Relaxed structures from a DFT study of the intrinsic stacking fault on (111) in a random zinc-blende Ga0.75Al0.25As alloy

They can include metastable forms and reference structures, such as a clean host or a free molecule. Learned potentials proposed many of the starting structures, and made any amorphous part.

The alloy (18 Al, 72 As and 54 Ga atoms), relaxed in r2SCAN:
144
Lattice="12.0314 -6.9463 0 0 13.8927 0 -2.0052 1.1577 19.6796" pbc="T T T"
Ga 2.002 -1.156 0.417
Al 6.017 -1.157 0.414
Ga 10.028 -1.157 0.422
Al -0.002 2.317 0.417
Ga 4.008 2.32 0.417
Al 8.026 2.317 0.416
Ga 2.006 5.788 0.422
Ga 6.017 5.788 0.418
Ga 10.03 5.788 0.422
Ga 0.003 9.262 0.424
Ga 4.011 9.258 0.413
Ga 8.021 9.258 0.42
As 8.022 -4.631 2.886
As 2.003 -1.155 2.884
As 6.016 -1.154 2.882
As 10.022 -1.16 2.887
As 0 2.316 2.883
As 4.009 2.32 2.885
As 8.02 2.314 2.883
As 2.004 5.786 2.888
As 6.018 5.787 2.884
As 10.03 5.787 2.889
As -0.001 9.261 2.888
As 4.012 9.261 2.881
Al 6.015 -3.469 3.698
Ga 10.028 -3.476 3.708
Ga 0 0.006 3.709
Ga 4.007 0.004 3.704
Ga 8.021 0.002 3.711
Ga 2.002 3.472 3.71
Ga 6.016 3.473 3.707
Ga 10.023 3.469 3.707
Ga -0.005 6.943 3.704
Al 4.011 6.946 3.698
Ga 8.025 6.946 3.704
Al 2.008 10.419 3.698
As 6.015 -3.472 6.156
As 10.026 -3.472 6.162
As 4.008 0 6.16
As 8.02 -0.001 6.164
As 2.004 3.474 6.163
As 6.014 3.474 6.163
As 10.026 3.472 6.163
As 0.002 6.945 6.16
As 4.012 6.949 6.155
As 8.021 6.948 6.16
As 2.007 10.418 6.156
As -0.002 13.891 6.163
Ga 10.026 -5.785 6.976
Ga 8.021 -2.318 6.979
Ga 2.001 1.157 6.978
Al 6.012 1.157 6.978
Ga 10.03 1.152 6.978
Ga -0.001 4.631 6.979
Ga 4.007 4.636 6.978
Al 8.021 4.632 6.976
Ga 2.008 8.103 6.979
Ga 6.016 8.109 6.98
Al 0.003 11.572 6.977
Ga 4.01 11.575 6.979
As 10.026 -5.789 9.433
As 4.009 -2.315 9.433
As 8.025 -2.315 9.434
As 2.005 1.155 9.435
As 6.018 1.157 9.433
As 10.029 1.156 9.436
As 0.002 4.628 9.434
As 4.013 4.63 9.434
As 8.022 4.631 9.433
As 2.007 8.104 9.433
As 6.019 8.105 9.435
As 0 11.574 9.433
Ga -0.003 2.312 10.25
Ga 2.006 5.791 10.25
Ga 4.012 9.263 10.249
Ga 8.022 -4.628 10.251
Ga 6.016 -1.163 10.251
Ga 10.032 -1.16 10.253
Al 4.011 2.313 10.251
Al 8.023 2.317 10.253
Al 6.018 5.79 10.251
Ga 10.03 5.79 10.255
Ga 0.003 9.259 10.253
Ga 2 12.732 10.253
As 8.019 -4.629 12.707
As 2.003 -1.156 12.708
As 6.014 -1.158 12.708
As 10.026 -1.157 12.709
As 0 2.315 12.706
As 4.008 2.316 12.706
As 8.02 2.316 12.708
As 2.005 5.789 12.707
As 6.013 5.792 12.708
As 10.021 5.791 12.71
As -0.002 9.261 12.708
As 4.007 9.263 12.705
Ga 10.027 -3.476 13.524
Al 4.01 0 13.524
Al 8.019 0 13.528
Al 2.006 3.474 13.525
Ga 6.015 3.477 13.53
Ga 10.026 3.476 13.526
Ga 0.003 6.945 13.524
Ga 4.009 6.95 13.527
Ga 8.017 6.95 13.528
Ga 2.002 10.42 13.523
Ga 6.012 10.417 13.523
Ga -0.005 13.891 13.524
As 6.016 -3.474 15.98
As 10.027 -3.471 15.981
As 0.001 0 15.98
As 4.009 -0.003 15.98
As 8.023 -0.001 15.981
As 2.006 3.471 15.98
As 6.017 3.475 15.984
As 10.028 3.473 15.982
As 0 6.945 15.981
As 4.011 6.946 15.982
As 8.021 6.948 15.982
As 2.005 10.418 15.979
Ga 10.028 -5.788 16.802
Al 8.018 -2.314 16.808
Ga 2.004 1.158 16.809
Ga 6.012 1.156 16.806
Al 10.027 1.158 16.806
Ga 0.006 4.63 16.805
Ga 4.007 4.63 16.806
Al 8.026 4.634 16.807
Ga 2.006 8.102 16.803
Ga 6.014 8.106 16.803
Ga 0.002 11.578 16.803
Ga 4.009 11.573 16.805
As 10.025 -5.786 19.271
As 8.019 -2.316 19.271
As 2.004 1.159 19.273
As 6.017 1.159 19.272
As 10.028 1.158 19.272
As -0.002 4.633 19.272
As 4.012 4.629 19.272
As 8.025 4.632 19.272
As 2.005 8.102 19.271
As 6.018 8.102 19.272
As 0.001 11.577 19.271
As 4.011 11.575 19.271

The alloy (18 Al, 72 As and 54 Ga atoms), relaxed in r2SCAN:
144
Lattice="12.0314 -6.9463 0 0 13.8927 0 0 -2.3154 19.6796" pbc="T T T"
Al 8.023 -4.63 0.417
Al 2.004 -1.157 0.415
Ga 6.013 -1.154 0.417
Al 10.031 -1.158 0.418
Ga 0.002 2.314 0.42
Ga 4.011 2.316 0.419
Ga 8.023 2.315 0.421
Ga 2.007 5.789 0.421
Ga 6.017 5.786 0.413
Ga 10.026 5.787 0.419
Ga 0.004 9.262 0.426
Ga 4.008 9.263 0.417
As 8.021 -4.627 2.883
As 12.028 -4.634 2.887
As 2.005 -1.157 2.882
As 6.014 -1.154 2.885
As 10.026 -1.159 2.884
As 4.008 2.313 2.886
As 8.024 2.313 2.886
As 2.004 5.787 2.887
As 6.018 5.788 2.88
As 10.028 5.79 2.885
As 0.005 9.259 2.891
As 4.008 9.264 2.884
Ga 6.012 -3.469 3.705
Ga 10.027 -3.472 3.71
Ga 0.002 -0.003 3.708
Ga 4.007 -0.002 3.708
Ga 8.022 -0.002 3.708
Ga 12.029 -0.006 3.708
Ga 2.001 3.469 3.704
Al 6.016 3.472 3.697
Ga 10.031 3.473 3.703
Al 4.013 6.945 3.698
Al 8.021 6.95 3.699
Ga 2.006 10.425 3.709
As 6.013 -3.474 6.16
As 10.026 -3.475 6.164
As 0 0.001 6.163
As 4.01 0 6.162
As 8.019 0 6.164
As 2.008 3.471 6.16
As 6.017 3.475 6.155
As 10.027 3.474 6.159
As 0.001 6.944 6.163
As 4.012 6.945 6.155
As 8.021 6.947 6.156
As 2.004 10.417 6.163
Ga 10.026 -5.791 6.98
Ga 4.006 -2.316 6.978
Al 8.018 -2.317 6.978
Ga 2.005 1.158 6.979
Ga 6.012 1.163 6.977
Al 10.026 1.159 6.976
Ga 0.004 4.625 6.978
Ga 4.013 4.63 6.979
Ga 8.021 4.636 6.98
Al 2.009 8.099 6.978
Ga 6.016 8.102 6.979
Ga 0 11.58 6.976
As 10.029 -5.785 9.434
As 4.009 -2.315 9.435
As 8.021 -2.313 9.433
As 2.006 1.158 9.434
As 6.017 1.159 9.434
As 10.026 1.161 9.432
As 0.001 4.633 9.436
As 4.011 4.634 9.433
As 8.022 4.634 9.435
As 12.029 4.633 9.433
As 2.004 8.104 9.433
As 6.013 8.107 9.433
Ga 2.001 -1.16 10.25
Ga 4.009 2.32 10.249
Ga 6.016 5.792 10.249
Ga 8.02 -4.634 10.251
Al 6.015 -1.157 10.252
Al 10.027 -1.154 10.253
Ga 0.005 2.316 10.253
Al 8.022 2.319 10.25
Ga 2.007 5.788 10.254
Ga 10.026 5.793 10.251
Ga 0.002 9.265 10.255
Ga 4.004 9.261 10.253
As 8.022 -4.634 12.708
As 2.007 -1.162 12.706
As 6.015 -1.16 12.707
As 10.027 -1.161 12.708
As 0.001 2.314 12.709
As 4.012 2.313 12.706
As 8.02 2.316 12.707
As 12.028 2.315 12.709
As 2.005 5.785 12.709
As 6.015 5.787 12.705
As 10.026 5.787 12.707
As 4.009 9.261 12.709
Al 6.017 -3.476 13.524
Al 10.026 -3.475 13.528
Ga 0.003 -0.005 13.523
Al 4.012 -0.002 13.525
Ga 8.021 0.001 13.53
Ga 2.01 3.47 13.525
Ga 6.015 3.474 13.526
Ga 10.024 3.475 13.528
Ga 0.002 6.947 13.525
Ga 4.009 6.945 13.523
Ga 8.018 6.942 13.524
Ga 2.001 10.416 13.524
As 6.014 -3.475 15.98
As 10.027 -3.473 15.982
As 0.001 0.003 15.98
As 4.01 0 15.98
As 8.022 0.002 15.984
As 2.005 3.472 15.981
As 6.015 3.473 15.98
As 10.026 3.475 15.982
As 0 6.948 15.982
As 4.01 6.946 15.98
As 8.02 6.948 15.98
As 2.006 10.421 15.981
Al 10.026 -5.788 16.808
Ga 4.013 -2.314 16.808
Ga 8.014 -2.314 16.808
Ga 2.009 1.156 16.806
Ga 6.013 1.157 16.805
Al 10.028 1.16 16.806
Al 0.002 4.633 16.807
Ga 4.011 4.63 16.803
Ga 8.018 4.632 16.801
Ga 2.006 8.104 16.803
Ga 6.012 8.103 16.806
Ga 0 11.581 16.801
As 10.027 -5.788 19.271
As 4.009 -2.314 19.272
As 8.023 -2.316 19.274
As 2.006 1.158 19.273
As 6.016 1.156 19.272
As 10.029 1.156 19.273
As 0.002 4.633 19.272
As 4.012 4.63 19.271
As 8.021 4.631 19.269
As 2.004 8.105 19.271
As 6.015 8.104 19.272
As -0.001 11.578 19.269

The alloy (18 Al, 72 As and 54 Ga atoms), relaxed in r2SCAN:
144
Lattice="12.0314 -6.9463 0 0 13.8927 0 2.0052 1.1577 19.6797" pbc="T T T"
Ga 12.032 -4.633 0.42
Ga 6.014 -1.157 0.417
Al 10.029 -1.158 0.418
Al 4.01 2.316 0.415
Ga 8.019 2.32 0.42
Al 12.033 2.315 0.419
Ga 2.007 5.788 0.42
Ga 6.017 5.788 0.418
Ga 10.028 5.789 0.421
Ga 4.01 9.261 0.418
Ga 8.021 9.258 0.417
Ga 2.008 12.733 0.42
As 12.034 -4.63 2.885
As 6.014 -1.156 2.884
As 10.027 -1.153 2.884
As 4.011 2.316 2.882
As 8.02 2.32 2.887
As 12.032 2.315 2.885
As 2.003 5.786 2.887
As 6.014 5.786 2.885
As 10.029 5.788 2.886
As 4.009 9.26 2.885
As 8.023 9.261 2.883
As 2.009 12.733 2.887
Al 10.027 -3.469 3.698
Ga 4.011 0.005 3.707
Ga 8.018 0.004 3.705
Ga 12.033 0.002 3.711
Ga 2.008 3.47 3.708
Ga 6.012 3.472 3.709
Ga 10.028 3.473 3.707
Ga 4.006 6.943 3.703
Al 8.021 6.946 3.698
Ga 12.037 6.947 3.704
Ga 2.004 10.415 3.708
Al 6.017 10.418 3.698
As 10.027 -3.472 6.155
As 4.009 -0.002 6.162
As 8.019 0 6.161
As 12.032 -0.001 6.164
As 2.005 3.475 6.163
As 6.015 3.474 6.163
As 10.025 3.475 6.163
As 4.013 6.945 6.159
As 8.022 6.948 6.156
As 12.032 6.948 6.16
As 2.007 10.419 6.163
As 6.017 10.418 6.156
Ga 8.021 -2.318 6.978
Ga 12.031 -2.317 6.98
Ga 2.005 1.161 6.976
Ga 6.011 1.157 6.978
Al 10.023 1.157 6.978
Ga 4.01 4.631 6.979
Ga 8.017 4.636 6.978
Al 12.032 4.632 6.976
Ga 2.009 8.099 6.978
Ga 6.018 8.103 6.979
Ga 10.026 8.109 6.98
Al 4.014 11.573 6.978
As 8.016 -2.315 9.433
As 12.033 -2.315 9.434
As 2.001 1.157 9.433
As 6.012 1.155 9.435
As 10.025 1.158 9.433
As 4.009 4.628 9.434
As 8.02 4.63 9.435
As 12.029 4.631 9.432
As 2.004 8.102 9.436
As 6.014 8.105 9.433
As 10.026 8.104 9.435
As 4.007 11.574 9.433
Ga 4.005 2.312 10.25
Ga 6.014 5.791 10.249
Ga 8.02 9.263 10.249
Ga 12.03 -4.628 10.251
Ga 6.008 -1.161 10.253
Ga 10.024 -1.163 10.251
Al 8.018 2.313 10.251
Al 12.031 2.317 10.253
Ga 2.009 5.787 10.252
Al 10.026 5.79 10.251
Ga 4.01 9.259 10.254
Ga 2.006 12.736 10.255
As 12.033 -4.629 12.707
As 6.016 -1.156 12.709
As 10.028 -1.158 12.707
As 4.014 2.315 12.706
As 8.022 2.316 12.706
As 12.034 2.316 12.708
As 2.008 5.79 12.709
As 6.019 5.789 12.707
As 10.027 5.792 12.708
As 4.012 9.261 12.708
As 8.021 9.263 12.705
As 2.004 12.737 12.709
Ga 10.025 -3.475 13.523
Ga 4.007 -0.001 13.524
Al 8.023 0 13.524
Al 12.032 0 13.528
Ga 2.009 3.471 13.523
Al 6.019 3.474 13.526
Ga 10.028 3.477 13.53
Ga 4.016 6.945 13.524
Ga 8.021 6.95 13.526
Ga 12.031 6.95 13.528
Ga 2.008 10.422 13.527
Ga 6.015 10.42 13.524
As 10.025 -3.473 15.98
As 4.01 0 15.98
As 8.018 -0.003 15.98
As 12.031 -0.001 15.982
As 2.005 3.475 15.98
As 6.015 3.471 15.981
As 10.027 3.474 15.984
As 4.01 6.945 15.981
As 8.02 6.946 15.981
As 12.031 6.948 15.982
As 2.005 10.42 15.982
As 6.015 10.419 15.98
Ga 8.019 -2.318 16.806
Al 12.029 -2.317 16.807
Ga 2.006 1.16 16.803
Ga 6.015 1.155 16.808
Ga 10.019 1.158 16.808
Ga 4.012 4.629 16.804
Ga 8.02 4.63 16.805
Al 12.032 4.634 16.807
Al 2.006 8.104 16.806
Ga 6.016 8.102 16.804
Ga 10.023 8.106 16.802
Ga 4.013 11.579 16.804
As 8.022 -2.317 19.272
As 12.03 -2.317 19.271
As 2.007 1.157 19.272
As 6.014 1.158 19.273
As 10.026 1.159 19.274
As 4.01 4.631 19.271
As 8.02 4.632 19.271
As 12.033 4.631 19.272
As 2.007 8.106 19.27
As 6.017 8.103 19.272
As 10.026 8.103 19.27
As 4.011 11.577 19.272

The alloy (18 Al, 72 As and 54 Ga atoms), relaxed in r2SCAN:
144
Lattice="12.0314 -6.9463 0 0 13.8927 0 0 -2.3154 19.6797" pbc="T T T"
Ga 10.028 -5.789 0.402
Ga 4.011 -2.319 0.4
Al 8.021 -2.316 0.405
Al 2.005 1.158 0.405
Ga 6.016 1.153 0.399
Al 10.027 1.161 0.407
Ga 0.004 4.633 0.404
Ga 4.008 4.632 0.398
Ga 8.023 4.633 0.401
Ga 12.03 4.634 0.402
Ga 2.004 8.106 0.402
Ga 6.013 8.105 0.399
As 10.031 -5.787 2.868
As 4.009 -2.316 2.869
As 8.022 -2.317 2.87
As 2.007 1.157 2.871
As 6.016 1.152 2.868
As 10.023 1.158 2.871
As 0.003 4.632 2.871
As 4.009 4.631 2.866
As 8.021 4.632 2.867
As 12.03 4.636 2.869
As 2.003 8.107 2.868
As 6.015 8.105 2.866
Ga 6.014 -3.473 3.698
Ga 10.032 -3.473 3.697
Ga 0.003 0.003 3.7
Ga 4.011 -0.004 3.699
Ga 8.019 -0.003 3.702
Ga 12.03 0.001 3.696
Ga 2.006 3.472 3.699
Al 6.015 3.469 3.686
Ga 10.028 3.476 3.697
Al 4.009 6.947 3.689
Al 8.024 6.95 3.687
Ga 2.002 10.424 3.694
As 6.011 -3.478 6.163
As 10.028 -3.476 6.162
As 0.001 0.002 6.166
As 4.01 -0.002 6.164
As 8.017 0 6.166
As 2.01 3.472 6.164
As 6.017 3.474 6.156
As 10.025 3.478 6.163
As -0.001 6.943 6.162
As 4.012 6.944 6.157
As 8.022 6.95 6.157
As 2.001 10.419 6.16
Ga 10.027 -5.79 6.985
Ga 4.004 -2.318 6.982
Al 8.018 -2.32 6.977
Ga 2.006 1.157 6.984
Ga 6.011 1.162 6.984
Al 10.025 1.159 6.974
Ga 0.004 4.625 6.982
Ga 4.015 4.63 6.985
Ga 8.019 4.638 6.984
Al 2.007 8.1 6.975
Ga 6.015 8.099 6.985
Ga -0.001 11.582 6.982
As 10.029 -5.787 9.439
As 4.008 -2.318 9.439
As 8.022 -2.316 9.433
As 2.007 1.155 9.439
As 6.016 1.156 9.439
As 10.026 1.158 9.432
As 0.001 4.63 9.439
As 4.011 4.632 9.438
As 8.022 4.633 9.439
As 12.029 4.632 9.437
As 2.003 8.102 9.432
As 6.013 8.105 9.439
Ga 8.02 -4.635 10.255
Ga 2.002 -1.161 10.254
Al 6.015 -1.161 10.253
Al 10.026 -1.155 10.255
Ga 0.005 2.315 10.256
Ga 4.01 2.318 10.254
Al 8.022 2.318 10.252
Ga 2.007 5.788 10.255
Ga 6.017 5.791 10.254
Ga 10.026 5.792 10.254
Ga 0.002 9.262 10.256
Ga 4.003 9.258 10.256
As 8.022 -4.63 12.711
As 2.007 -1.158 12.711
As 6.015 -1.157 12.709
As 10.027 -1.157 12.71
As 0.002 2.318 12.713
As 4.013 2.316 12.71
As 8.02 2.32 12.709
As 12.028 2.318 12.711
As 2.004 5.789 12.71
As 6.015 5.791 12.71
As 10.026 5.792 12.71
As 4.009 9.265 12.711
Al 6.016 -3.473 13.526
Al 10.026 -3.472 13.531
Ga 0.003 -0.002 13.526
Al 4.013 0.001 13.529
Ga 8.022 0.004 13.532
Ga 2.01 3.473 13.526
Ga 6.016 3.477 13.529
Ga 10.024 3.478 13.529
Ga 0.001 6.95 13.528
Ga 4.008 6.947 13.526
Ga 8.019 6.945 13.527
Ga 2.001 10.418 13.527
As 6.014 -3.479 15.982
As 10.027 -3.476 15.986
As 0.002 -0.001 15.984
As 4.011 -0.004 15.985
As 8.022 0 15.987
As 2.006 3.47 15.982
As 6.016 3.47 15.984
As 10.025 3.474 15.983
As 0.001 6.945 15.986
As 4.009 6.944 15.982
As 8.021 6.946 15.985
As 2.006 10.418 15.985
Al 10.027 -5.791 16.804
Ga 4.013 -2.319 16.807
Ga 8.014 -2.316 16.803
Ga 2.009 1.156 16.802
Ga 6.014 1.155 16.803
Al 10.028 1.161 16.802
Al 0.003 4.629 16.802
Ga 4.011 4.628 16.8
Ga 8.018 4.631 16.799
Ga 2.007 8.104 16.8
Ga 6.012 8.099 16.803
Ga 0 11.576 16.799
As 10.027 -5.787 19.258
As 4.008 -2.316 19.26
As 8.025 -2.316 19.26
As 12.03 -2.312 19.257
As 2.005 1.156 19.258
As 6.016 1.158 19.258
As 10.028 1.158 19.257
As 4.009 4.632 19.255
As 8.02 4.633 19.256
As 2.004 8.106 19.257
As 6.017 8.103 19.258
As 0.002 11.579 19.257

The alloy (18 Al, 72 As and 54 Ga atoms), relaxed in r2SCAN:
144
Lattice="12.0314 -6.9463 0 0 13.8927 0 2.0052 1.1577 19.6797" pbc="T T T"
Al 8.02 -2.315 0.404
Ga 12.037 -2.313 0.403
Al 2.005 1.158 0.404
Ga 6.016 1.156 0.399
Al 10.026 1.161 0.407
Ga 4.01 4.632 0.401
Ga 8.021 4.63 0.402
Ga 12.029 4.633 0.403
Ga 2.006 8.104 0.403
Ga 6.011 8.101 0.399
Ga 10.027 8.101 0.4
Ga 4.008 11.574 0.399
As 8.02 -2.314 2.867
As 12.037 -2.314 2.869
As 2.005 1.161 2.869
As 6.014 1.156 2.869
As 10.027 1.156 2.872
As 4.012 4.63 2.869
As 8.02 4.627 2.869
As 12.029 4.632 2.87
As 2.007 8.105 2.87
As 6.015 8.104 2.866
As 10.026 8.104 2.867
As 4.009 11.579 2.867
Al 10.03 -3.47 3.688
Ga 4.007 0.003 3.697
Ga 8.019 0.002 3.702
Ga 12.037 0 3.698
Ga 2.009 3.476 3.7
Ga 6.015 3.469 3.695
Ga 10.024 3.471 3.698
Ga 4.01 6.945 3.695
Al 8.021 6.943 3.688
Ga 12.033 6.949 3.698
Ga 2.003 10.421 3.692
Al 6.015 10.42 3.691
As 10.029 -3.47 6.157
As 4.007 -0.001 6.162
As 8.017 -0.003 6.166
As 12.034 -0.002 6.163
As 2.007 3.476 6.165
As 6.015 3.472 6.162
As 10.022 3.474 6.164
As 4.015 6.945 6.162
As 8.022 6.948 6.157
As 12.031 6.951 6.163
As 2.004 10.417 6.159
As 6.017 10.416 6.158
Ga 8.021 -2.32 6.984
Ga 12.033 -2.316 6.985
Ga 2.005 1.163 6.981
Ga 6.01 1.157 6.983
Al 10.024 1.156 6.977
Ga 4.012 4.631 6.984
Ga 8.016 4.636 6.982
Al 12.03 4.632 6.975
Ga 2.01 8.099 6.981
Ga 6.02 8.103 6.985
Ga 10.025 8.111 6.985
Al 4.012 11.572 6.975
As 8.018 -2.314 9.438
As 12.035 -2.313 9.439
As 2.003 1.159 9.437
As 6.014 1.156 9.439
As 10.028 1.158 9.434
As 4.013 4.629 9.439
As 8.022 4.63 9.438
As 12.032 4.632 9.432
As 2.007 8.104 9.439
As 6.017 8.106 9.438
As 10.027 8.106 9.439
As 4.008 11.575 9.432
Ga 12.031 -4.627 10.255
Ga 6.008 -1.161 10.255
Ga 10.025 -1.162 10.254
Ga 4.007 2.312 10.254
Al 8.021 2.313 10.254
Al 12.032 2.318 10.255
Ga 2.011 5.788 10.256
Ga 6.016 5.791 10.254
Al 10.028 5.791 10.252
Ga 4.012 9.261 10.256
Ga 8.022 9.264 10.254
Ga 2.007 12.736 10.257
As 12.03 -4.631 12.71
As 6.012 -1.158 12.711
As 10.025 -1.16 12.711
As 4.011 2.312 12.71
As 8.019 2.314 12.709
As 12.031 2.314 12.71
As 2.005 5.788 12.712
As 6.016 5.787 12.711
As 10.023 5.789 12.709
As 4.008 9.259 12.71
As 8.018 9.261 12.71
As 2 12.735 12.711
Ga 10.023 -3.477 13.527
Ga 4.005 -0.004 13.527
Al 8.02 -0.002 13.526
Al 12.03 -0.001 13.531
Ga 2.007 3.469 13.526
Al 6.017 3.472 13.529
Ga 10.026 3.475 13.533
Ga 4.014 6.944 13.526
Ga 8.02 6.948 13.53
Ga 12.028 6.949 13.529
Ga 2.005 10.421 13.528
Ga 6.012 10.418 13.526
As 10.028 -3.471 15.985
As 4.013 0.002 15.985
As 8.022 -0.002 15.982
As 12.034 0 15.986
As 2.009 3.476 15.983
As 6.018 3.472 15.985
As 10.029 3.476 15.987
As 4.013 6.946 15.982
As 8.022 6.946 15.985
As 12.032 6.95 15.983
As 2.008 10.421 15.985
As 6.016 10.42 15.982
Ga 8.018 -2.318 16.803
Al 12.034 -2.315 16.804
Ga 2.006 1.159 16.799
Ga 6.02 1.156 16.806
Ga 10.021 1.159 16.804
Ga 4.016 4.632 16.802
Ga 8.02 4.63 16.804
Al 12.035 4.637 16.802
Al 2.009 8.105 16.802
Ga 6.018 8.104 16.8
Ga 10.025 8.107 16.8
Ga 4.013 11.579 16.8
As 8.021 -2.318 19.257
As 12.032 -2.315 19.258
As 2.007 1.158 19.257
As 6.013 1.157 19.26
As 10.029 1.157 19.26
As 4.012 4.629 19.258
As 8.02 4.631 19.259
As 12.032 4.63 19.257
As 2.004 8.107 19.257
As 6.014 8.103 19.256
As 10.024 8.104 19.256
As 4.008 11.578 19.257

The alloy (18 Al, 72 As and 54 Ga atoms), relaxed in r2SCAN:
144
Lattice="12.0314 -6.9463 0 0 13.8927 0 -2.0052 1.1577 19.6796" pbc="T T T"
Al 8.023 -2.316 0.405
Al 2.005 1.157 0.405
Ga 6.017 1.156 0.401
Al 10.027 1.161 0.407
Ga 0.004 4.631 0.405
Ga 4.011 4.629 0.4
Ga 8.021 4.633 0.403
Ga 2.006 8.103 0.401
Ga 6.015 8.101 0.399
Ga 10.026 8.102 0.402
Ga -0.004 11.581 0.401
Ga 4.011 11.575 0.397
As 10.026 -5.787 2.869
As 4.012 -2.316 2.865
As 8.025 -2.313 2.868
As 2.004 1.157 2.87
As 6.018 1.154 2.87
As 10.026 1.159 2.871
As 0.004 4.63 2.871
As 4.009 4.627 2.868
As 8.019 4.631 2.87
As 2.005 8.104 2.867
As 6.015 8.105 2.867
As -0.003 11.581 2.868
Al 6.021 -3.469 3.69
Ga 10.03 -3.472 3.697
Ga -0.003 0.004 3.699
Ga 4.009 0 3.697
Ga 8.026 0 3.703
Ga 2.007 3.47 3.7
Ga 6.013 3.47 3.693
Ga 10.024 3.474 3.696
Ga 0 6.945 3.697
Al 4.011 6.943 3.688
Ga 8.022 6.949 3.694
Al 2.004 10.421 3.687
As 6.016 -3.47 6.158
As 10.028 -3.471 6.164
As 4.007 -0.004 6.163
As 8.022 -0.002 6.166
As 2.005 3.473 6.165
As 6.011 3.473 6.161
As 10.025 3.472 6.162
As 0.004 6.945 6.164
As 4.012 6.947 6.157
As 8.02 6.951 6.161
As 2.007 10.417 6.156
As -0.005 13.892 6.163
Ga 10.024 -5.783 6.981
Ga 8.022 -2.318 6.985
Ga 2 1.156 6.982
Al 6.012 1.156 6.977
Ga 10.031 1.153 6.982
Ga 0 4.631 6.985
Ga 4.006 4.636 6.983
Al 8.018 4.633 6.974
Ga 2.009 8.104 6.985
Ga 6.014 8.111 6.985
Al 0.002 11.573 6.976
Ga 4.009 11.573 6.985
As 10.023 -5.788 9.437
As 4.007 -2.314 9.438
As 8.024 -2.313 9.438
As 2.003 1.156 9.439
As 6.016 1.159 9.434
As 10.026 1.158 9.439
As 0.001 4.629 9.439
As 4.011 4.63 9.438
As 8.02 4.632 9.431
As 2.006 8.106 9.438
As 6.016 8.106 9.439
As -0.003 11.575 9.432
Ga 8.02 -4.627 10.255
Ga 6.015 -1.161 10.254
Ga 10.031 -1.158 10.256
Ga -0.004 2.312 10.254
Al 4.01 2.313 10.254
Al 8.021 2.318 10.255
Ga 2.005 5.792 10.254
Al 6.017 5.791 10.253
Ga 10.028 5.789 10.256
Ga 0.001 9.261 10.256
Ga 4.011 9.264 10.254
Ga 1.997 12.731 10.256
As 8.023 -4.631 12.71
As 2.006 -1.158 12.711
As 6.019 -1.16 12.711
As 10.03 -1.158 12.713
As 0.004 2.312 12.71
As 4.012 2.314 12.71
As 8.024 2.314 12.71
As 2.009 5.787 12.71
As 6.016 5.79 12.709
As 10.025 5.789 12.711
As 0.001 9.259 12.71
As 4.011 9.261 12.71
Ga 10.031 -3.477 13.526
Al 4.013 -0.002 13.526
Al 8.022 -0.001 13.531
Al 2.009 3.472 13.529
Ga 6.018 3.475 13.532
Ga 10.029 3.475 13.528
Ga 0.006 6.944 13.526
Ga 4.011 6.948 13.529
Ga 8.02 6.949 13.529
Ga 2.004 10.418 13.526
Ga 6.015 10.416 13.528
Ga -0.003 13.889 13.527
As 6.014 -3.471 15.985
As 10.027 -3.471 15.983
As -0.001 0.002 15.984
As 4.008 -0.003 15.982
As 8.02 0 15.986
As 2.004 3.472 15.985
As 6.015 3.476 15.987
As 10.025 3.475 15.985
As -0.001 6.946 15.982
As 4.008 6.946 15.985
As 8.018 6.95 15.983
As 2.002 10.42 15.982
Ga 10.025 -5.787 16.799
Al 8.021 -2.315 16.804
Ga 2.007 1.156 16.806
Ga 6.008 1.159 16.804
Al 10.027 1.158 16.802
Ga 0.003 4.632 16.803
Ga 4.007 4.63 16.803
Al 8.022 4.637 16.802
Ga 2.005 8.104 16.8
Ga 6.012 8.107 16.799
Ga 0 11.579 16.8
Ga 4.005 11.574 16.803
As 10.028 -5.787 19.256
As 4.014 -2.318 19.258
As 8.022 -2.316 19.258
As 2.004 1.158 19.26
As 6.02 1.157 19.26
As 10.025 1.159 19.258
As 0.001 4.629 19.259
As 4.012 4.63 19.258
As 8.021 4.631 19.256
As 2.006 8.102 19.256
As 6.015 8.104 19.256
As -0.002 11.578 19.256
